Relaxed crystal structures

Th3Si (Pm-3m), relaxed in PBE:
{"group": "Pm-3m", "cell": {"a": 4.784}, "sites": [["Si", "1a", 0, 0, 0], ["Th", "3c", 0, 0.5, 0.5]]}

Th3Pa (Pm-3m), relaxed in PBE:
{"group": "Pm-3m", "cell": {"a": 4.936}, "sites": [["Pa", "1a", 0, 0, 0], ["Th", "3c", 0, 0.5, 0.5]]}

Pa3Si (Pm-3m), relaxed in PBE:
{"group": "Pm-3m", "cell": {"a": 4.453}, "sites": [["Si", "1a", 0, 0, 0], ["Pa", "3c", 0, 0.5, 0.5]]}

Pa3As (Pm-3m), relaxed in PBE:
{"group": "Pm-3m", "cell": {"a": 4.46}, "sites": [["As", "1a", 0, 0, 0], ["Pa", "3c", 0, 0.5, 0.5]]}

Pa3Sb (Pm-3m), relaxed in PBE:
{"group": "Pm-3m", "cell": {"a": 4.606}, "sites": [["Sb", "1a", 0, 0, 0], ["Pa", "3c", 0, 0.5, 0.5]]}

Th3Sb (Pm-3m), relaxed in PBE:
{"group": "Pm-3m", "cell": {"a": 4.918}, "sites": [["Sb", "1a", 0, 0, 0], ["Th", "3c", 0, 0.5, 0.5]]}

Pa3Te (Pm-3m), relaxed in PBE:
{"group": "Pm-3m", "cell": {"a": 4.582}, "sites": [["Te", "1a", 0, 0, 0], ["Pa", "3c", 0, 0.5, 0.5]]}

Ce3In (Pm-3m), relaxed in PBE:
{"group": "Pm-3m", "cell": {"a": 4.84}, "sites": [["In", "1a", 0, 0, 0], ["Ce", "3c", 0, 0.5, 0.5]]}

Pa (Fm-3m), relaxed in PBE:
{"group": "Fm-3m", "cell": {"a": 4.658}, "sites": [["Pa", "4a", 0, 0, 0]]}
